Relaxed structures from a DFT study of the gas-phase protolysis MoO2Br2 + (CH3)2NNH2 → MoO2(CH3N(CH3)NH)Br + HBr

They can include metastable forms and fragments. Learned potentials proposed many of the starting structures.

A free molecule (1 Br, 2 C, 7 H, 1 Mo, 2 N and 2 O atoms, singlet), relaxed in ωB97X-D3(BJ):
15
pbc="F F F"
Mo 0.562 -1.746 -0.199
Br -1.675 -2.173 0.757
C 0.062 0.932 1.215
H 0.318 2.002 1.131
H -0.925 0.817 1.682
H 0.807 0.417 1.838
N 0.028 0.317 -0.116
C -0.989 0.878 -1.012
H -0.929 0.361 -1.977
H -0.805 1.954 -1.162
H -1.979 0.714 -0.566
N 1.262 0.057 -0.746
H 2.034 0.441 -0.208
O 1.636 -2.309 0.962
O 0.593 -2.662 -1.6

The reactants' complex (2 Br, 2 C, 8 H, 1 Mo, 2 N and 2 O atoms, singlet), relaxed in ωB97X-D3(BJ):
17
pbc="F F F"
Mo -0.071 -1.714 -0.788
Br -2.465 -1.095 -1.037
Br -0.535 -3.803 -1.945
O 1.158 -1.072 -1.715
O 0.522 -2.24 0.681
C -0.345 1.482 -0.659
H -1.382 1.389 -1.001
H 0.328 1.431 -1.525
H -0.216 2.435 -0.123
N -0.023 0.364 0.25
C 1.354 0.563 0.762
H 1.407 1.533 1.279
H 1.6 -0.246 1.46
H 2.053 0.533 -0.082
N -0.894 0.473 1.397
H -0.661 -0.317 1.997
H -1.832 0.283 1.05
